Relaxed crystal structures

CaZnPF (R-3m), relaxed in r2SCAN:
{"group": "R-3m", "cell": {"a": 3.958, "c": 30.12}, "sites": [["Ca", "6c", 0, 0, 0.3851], ["Zn", "6c", 0, 0, 0.1966], ["P", "6c", 0, 0, 0.1126], ["F", "6c", 0, 0, 0.308]]}

MgZnNBr (Pmma), relaxed in r2SCAN:
{"group": "Pmma", "cell": {"a": 5.867, "b": 3.633, "c": 7.066}, "sites": [["Mg", "2e", 0.25, 0, 0.293], ["Zn", "2b", 0, 0.5, 0], ["N", "2f", 0.25, 0.5, 0.1578], ["Br", "2e", 0.25, 0, 0.6604]]}

Mg2NBr (Pmc21), no spin, relaxed in r2SCAN:
{"group": "Pmc2_1", "cell": {"a": 3.606, "b": 6.962, "c": 6.119}, "sites": [["Mg", "2b", 0.5, 0.7339, 0.443], ["Mg", "2a", 0, 0.0896, 0.3209], ["N", "2a", 0, 0.1483, 0.002], ["Br", "2b", 0.5, 0.6582, -0.0031]]}

CaZnNCl (Cmcm), relaxed in r2SCAN:
{"group": "Cmcm", "cell": {"a": 3.812, "b": 15.257, "c": 5.66}, "sites": [["Ca", "4c", 0, 0.6616, 0.25], ["Zn", "4a", 0, 0, 0], ["N", "4c", 0, 0.0747, 0.25], ["Cl", "4c", 0, 0.3059, 0.25]]}

CaZnNI (Cmcm), relaxed in r2SCAN:
{"group": "Cmcm", "cell": {"a": 3.998, "b": 15.613, "c": 6.166}, "sites": [["Ca", "4c", 0, 0.6431, 0.25], ["Zn", "4a", 0, 0, 0], ["N", "4c", 0, 0.0639, 0.25], ["I", "4c", 0, 0.3162, 0.25]]}

CaZnNI (Pmma), relaxed in r2SCAN:
{"group": "Pmma", "cell": {"a": 6.156, "b": 4.071, "c": 8.144}, "sites": [["Ca", "2e", 0.25, 0, 0.2663], ["Zn", "2b", 0, 0.5, 0], ["N", "2f", 0.25, 0.5, 0.124], ["I", "2e", 0.25, 0, 0.6637]]}

MgZnNBr (Cmcm), relaxed in r2SCAN:
{"group": "Cmcm", "cell": {"a": 3.521, "b": 14.223, "c": 5.776}, "sites": [["Mg", "4c", 0, 0.6553, 0.25], ["Zn", "4a", 0, 0, 0], ["N", "4c", 0, 0.0792, 0.25], ["Br", "4c", 0, 0.3134, 0.25]]}

CaZnNBr (Cmcm), relaxed in r2SCAN:
{"group": "Cmcm", "cell": {"a": 3.875, "b": 15.294, "c": 5.885}, "sites": [["Ca", "4c", 0, 0.6549, 0.25], ["Zn", "4a", 0, 0, 0], ["N", "4c", 0, 0.0705, 0.25], ["Br", "4c", 0, 0.3121, 0.25]]}

SrZnNBr (Cmcm), relaxed in r2SCAN:
{"group": "Cmcm", "cell": {"a": 4.141, "b": 16.037, "c": 6.022}, "sites": [["Sr", "4c", 0, 0.6514, 0.25], ["Zn", "4a", 0, 0, 0], ["N", "4c", 0, 0.064, 0.25], ["Br", "4c", 0, 0.3076, 0.25]]}

CaZnNI (Pnma), relaxed in r2SCAN:
{"group": "Pnma", "cell": {"a": 7.548, "b": 6.134, "c": 8.674}, "sites": [["Ca", "4c", 0.3418, 0.25, 0.1806], ["Zn", "4a", 0, 0, 0], ["N", "4c", 0.0416, 0.25, 0.113], ["I", "4c", 0.5848, 0.25, 0.8747]]}

CaZnNI (P63mc), relaxed in r2SCAN:
{"group": "P6_3mc", "cell": {"a": 3.639, "c": 13.987}, "sites": [["Ca", "2b", "1/3", "2/3", 0.627], ["Zn", "2a", 0, 0, -0.0168], ["N", "2b", "1/3", "2/3", 0.0364], ["I", "2a", 0, 0, 0.291]]}
